Relaxed surfaces of Sn2GaNi20B6 (Fm-3m)

Miller indices refer to the conventional cell with roughly a = 10.5 Å. A slab's termination, or an adsorbate's site, needn't be the most stable one. Unless it was free, the lattice is the bulk crystal's, which may come from another functional.

A (111) slab (12 B, 2 Ga, 40 Ni and 4 Sn atoms), relaxed in r2SCAN with the first 23 atoms held:
58
Lattice="7.4357 0 0 -3.7178 6.4395 0 0 0 25.4773" pbc="T T F"
Ni 2.011 1.161 10.872
Ni 5.425 1.161 10.872
Ni 3.718 4.117 10.872
Ni 0 2.847 11.166
Ni -1.252 5.016 11.166
Ni 1.252 5.016 11.166
B 3.718 0.211 11.545
B 2.041 3.114 11.545
B 5.394 3.114 11.545
Sn 0 0 11.693
Ni 3.718 2.146 12.266
Ni 2.465 0.023 13.211
Ni 4.97 0.023 13.211
Ni 1.252 2.124 13.211
Ni 6.183 2.124 13.211
Ga 0 4.293 13.211
Ni 2.505 4.293 13.211
Ni 4.931 4.293 13.211
Ni 0 0 14.156
Sn 3.718 2.146 14.729
B 0 1.936 14.878
B -2.041 5.471 14.878
B 2.041 5.471 14.878
Ga 0 0 6.928
Ni 2.467 0.048 7.272
Ni 4.969 0.048 7.272
Ni 1.275 2.113 7.272
Ni 6.161 2.113 7.272
Ni 2.526 4.279 7.272
Ni 4.91 4.279 7.272
Sn 0 4.293 7.887
Ni 3.718 2.146 8.059
B 2.074 1.197 8.847
B 5.362 1.197 8.847
B 3.718 4.045 8.847
Ni 0 1.422 9.231
Ni -2.486 5.728 9.231
Ni 2.486 5.728 9.231
Ni 3.718 0.049 9.478
Ni 1.901 3.195 9.478
Ni 5.535 3.195 9.478
Ni -1.271 3.559 15.27
Ni 1.271 3.559 15.27
Ni 0 5.761 15.27
Ni 1.704 0.984 15.545
Ni 5.732 0.984 15.545
Ni 3.718 4.472 15.545
Ni 0 1.986 16.938
Ni -1.998 5.447 16.938
Ni 1.998 5.447 16.938
Ni 3.718 0.726 17.313
Ni 2.487 2.857 17.313
Ni 4.948 2.857 17.313
B 1.668 0.963 17.559
B 5.767 0.963 17.559
B 3.718 4.513 17.559
Sn 0 4.293 17.745
Ni 0 0 18.256

A (100) slab (12 B, 2 Ga, 40 Ni and 4 Sn atoms), relaxed in r2SCAN with the first 20 atoms held:
58
Lattice="7.4357 0 0 0 7.4357 0 0 0 24.5378" pbc="T T F"
Ni 3.718 2.011 10.976
Ni 2.011 3.718 10.976
Ni 5.425 3.718 10.976
Ni 3.718 5.425 10.976
Ni 1.252 1.252 11.54
Ni 6.183 1.252 11.54
Ni 1.252 6.183 11.54
Ni 6.183 6.183 11.54
B 3.718 3.718 12.14
Sn 3.718 0 12.398
Sn 0 3.718 12.398
B 0 0 12.656
Ni 2.465 2.465 13.255
Ni 4.97 2.465 13.255
Ni 2.465 4.97 13.255
Ni 4.97 4.97 13.255
Ni 1.707 0 13.82
Ni 5.729 0 13.82
Ni 0 1.707 13.82
Ni 0 5.729 13.82
Sn 3.718 0 7.11
Sn 0 3.718 7.11
B 3.718 3.718 7.756
Ni 1.298 1.298 8.036
Ni 6.137 1.298 8.036
Ni 1.298 6.137 8.036
Ni 6.137 6.137 8.036
Ni 3.718 1.997 8.576
Ni 1.997 3.718 8.576
Ni 5.438 3.718 8.576
Ni 3.718 5.438 8.576
Ga 0 0 9.666
Ni 2.519 0 9.767
Ni 4.917 0 9.767
B 2.031 2.031 9.757
B 5.405 2.031 9.757
Ni 0 2.519 9.767
Ni 0 4.917 9.767
B 2.031 5.405 9.757
B 5.405 5.405 9.757
Ni 3.718 1.185 15.019
B 1.656 1.656 15.049
B 5.78 1.656 15.049
Ni 1.185 3.718 15.019
Ga 3.718 3.718 15.006
Ni 6.251 3.718 15.019
B 1.656 5.78 15.049
B 5.78 5.78 15.049
Ni 3.718 6.251 15.019
Ni 1.787 0 16.276
Ni 5.648 0 16.276
Ni 0 1.787 16.276
Ni 0 5.648 16.276
Ni 2.463 2.463 16.64
Ni 4.973 2.463 16.64
Ni 2.463 4.973 16.64
Ni 4.973 4.973 16.64
B 0 0 16.956

A (110) slab (18 B, 3 Ga, 60 Ni and 6 Sn atoms), relaxed in r2SCAN:
87
Lattice="7.4357 0 0 0 10.5156 0 0 0 25.1295" pbc="T T F"
Ni 0 4.065 7.269
Ni 0 6.451 7.269
B 1.575 5.258 7.415
B 5.86 5.258 7.415
Ni 1.219 1.88 7.72
Ni 6.217 1.88 7.72
Ni 3.718 5.258 7.719
Ni 1.219 8.635 7.72
Ni 6.217 8.635 7.72
Sn 3.718 2.287 8.362
Sn 3.718 8.228 8.362
Ga 0 0 8.625
Ni 2.466 0 8.914
Ni 4.97 0 8.914
B 0 2.92 8.885
Ni 1.854 4.003 8.896
Ni 5.582 4.003 8.896
Ni 1.854 6.512 8.896
Ni 5.582 6.512 8.896
B 0 7.595 8.885
Ni 1.245 1.763 10.148
Ni 6.191 1.763 10.148
Ni 3.718 5.258 10.119
Ni 1.245 8.753 10.148
Ni 6.191 8.753 10.148
Ni 0 4.055 10.54
B 1.689 5.258 10.532
B 5.747 5.258 10.532
Ni 0 6.461 10.54
Ni 3.718 1.257 10.785
Ni 3.718 9.259 10.785
B 2.07 0 10.894
B 5.366 0 10.894
Ni 0 0 11.346
Ni 2.474 3.481 11.324
Ni 4.961 3.481 11.324
Ni 2.474 7.034 11.324
Ni 4.961 7.034 11.324
Ni 2.04 1.208 12.565
Ni 5.395 1.208 12.565
B 3.718 2.359 12.565
Sn 0 2.621 12.565
Ni 1.209 5.258 12.565
Ga 3.718 5.258 12.565
Ni 6.227 5.258 12.565
Sn 0 7.894 12.565
B 3.718 8.157 12.565
Ni 2.04 9.307 12.565
Ni 5.395 9.307 12.565
Ni 0 0 13.783
Ni 2.474 3.481 13.806
Ni 4.961 3.481 13.806
Ni 2.474 7.034 13.806
Ni 4.961 7.034 13.806
B 2.07 0 14.236
B 5.366 0 14.236
Ni 3.718 1.257 14.344
Ni 3.718 9.259 14.344
Ni 0 4.055 14.59
B 1.689 5.258 14.597
B 5.747 5.258 14.597
Ni 0 6.461 14.59
Ni 1.245 1.763 14.981
Ni 6.191 1.763 14.981
Ni 3.718 5.258 15.01
Ni 1.245 8.753 14.981
Ni 6.191 8.753 14.981
Ni 2.466 0 16.216
Ni 4.97 0 16.216
B 0 2.92 16.245
Ni 1.854 4.003 16.234
Ni 5.582 4.003 16.234
Ni 1.854 6.512 16.234
Ni 5.582 6.512 16.234
B 0 7.595 16.245
Ga 0 0 16.504
Sn 3.718 2.287 16.767
Sn 3.718 8.228 16.767
Ni 1.219 1.88 17.409
Ni 6.217 1.88 17.409
Ni 3.718 5.258 17.411
Ni 1.219 8.635 17.409
Ni 6.217 8.635 17.409
B 1.575 5.258 17.715
B 5.86 5.258 17.715
Ni 0 4.065 17.861
Ni 0 6.451 17.861

A (311) slab (24 B, 4 Ga, 80 Ni and 8 Sn atoms), relaxed in r2SCAN with the first 42 atoms held:
116
Lattice="7.4357 0 0 -3.7178 12.3307 0 0 0 26.7031" pbc="T T F"
Ni -1.707 9.482 11.038
Ni 1.707 9.482 11.038
B 0 1.231 11.104
Sn 3.718 1.121 11.338
B -1.677 7.451 11.415
B 1.677 7.451 11.415
Ni 2.465 3.717 11.613
Ni 4.97 3.717 11.613
Ni 3.718 7.871 11.613
Ni -2.465 11.953 11.579
Ni 2.465 11.953 11.579
Ni 0 11.026 11.766
Ni 0 6.909 12.494
Ni 1.252 1.888 12.647
Ni 6.183 1.888 12.647
Ni 3.718 10.065 12.647
Ni 2.465 5.982 12.681
Ni 4.97 5.982 12.681
B -1.677 10.484 12.845
B 1.677 10.484 12.845
Sn 0 4.484 12.923
B 3.718 4.374 13.156
Ni -1.707 8.453 13.222
Ni 1.707 8.453 13.222
Ni 3.718 2.334 13.481
Ga 0 0 13.715
Ni 2.505 0 13.715
Ni 4.931 0 13.715
Ni 0 9.997 13.95
Ni 2.011 3.878 14.209
Ni 5.425 3.878 14.209
B 0 7.957 14.275
Sn 3.718 7.847 14.508
B 2.041 1.846 14.586
B 5.394 1.846 14.586
Ni -1.252 6.348 14.75
Ni 1.252 6.348 14.75
Ni 0 2.266 14.784
Ni -2.465 10.443 14.784
Ni 2.465 10.443 14.784
Ni 3.718 5.422 14.937
Ni 3.718 1.304 15.665
Ni 0 1.166 7.301
Ga 0 11.12 7.41
Ni -2.481 11.278 7.525
Ni 2.481 11.278 7.525
Ni 3.717 8.669 7.688
Ni 1.825 2.757 7.927
Ni 5.61 2.757 7.927
Sn 0.001 6.805 8.022
B 1.682 0.764 8.249
B 5.753 0.764 8.249
B 3.718 6.749 8.171
Ni 3.718 1.088 8.414
Ni 2.453 5.232 8.406
Ni 4.982 5.232 8.406
Ni -1.228 9.32 8.467
Ni 1.228 9.32 8.466
Ni 0 4.35 8.6
Ni 0 0.156 9.392
Ni 3.718 3.337 9.442
Ni 2.424 7.496 9.471
Ni 5.012 7.496 9.471
Ni -1.236 11.601 9.547
Ni 1.236 11.601 9.547
B 1.657 3.754 9.63
B 5.778 3.754 9.63
Sn 3.718 10.044 9.697
B 0 9.967 9.973
Ni 1.708 1.73 10.064
Ni 5.728 1.73 10.064
Ni 0 7.916 10.292
Ni -1.214 5.61 10.549
Ni 1.214 5.61 10.549
Ga 3.718 5.593 10.53
Ni 0 3.282 10.777
Ni 0 4.459 15.801
Ni -1.25 8.605 15.823
Ni 1.25 8.604 15.823
Ni 1.249 0.391 15.876
Ni 6.186 0.391 15.876
B 2.036 4.86 16.018
B 5.4 4.86 16.018
Sn 0 11.223 16.064
B 3.718 11.123 16.329
Ni 1.939 2.817 16.405
Ni 5.497 2.817 16.405
Ni 3.718 9.057 16.63
Ga 0 6.735 16.894
Ni 2.51 6.698 16.858
Ni 4.926 6.698 16.858
Ni 3.718 4.378 17.09
Ni -2.024 10.601 17.291
Ni 2.024 10.601 17.291
B 3.718 2.308 17.457
B -2.053 8.564 17.762
B 2.053 8.564 17.762
Ni 2.427 0.743 18.008
Ni 5.009 0.743 18.008
Sn 0 2.319 18.035
Ni -1.269 4.803 17.973
Ni 1.269 4.803 17.973
Ni 0 8.974 17.997
Ni 3.718 12.073 18.249
Ni 3.718 7.955 18.771
Ni 2.532 2.998 18.858
Ni 4.904 2.998 18.858
Ni 0 11.215 18.87
B 0 5.776 19.042
Ni -1.353 7.123 19.043
Ni 1.354 7.123 19.043
B -1.938 11.537 19.024
B 1.938 11.537 19.024
Sn 3.718 5.517 19.364
Ni -1.979 9.619 19.428
Ni 1.98 9.619 19.428
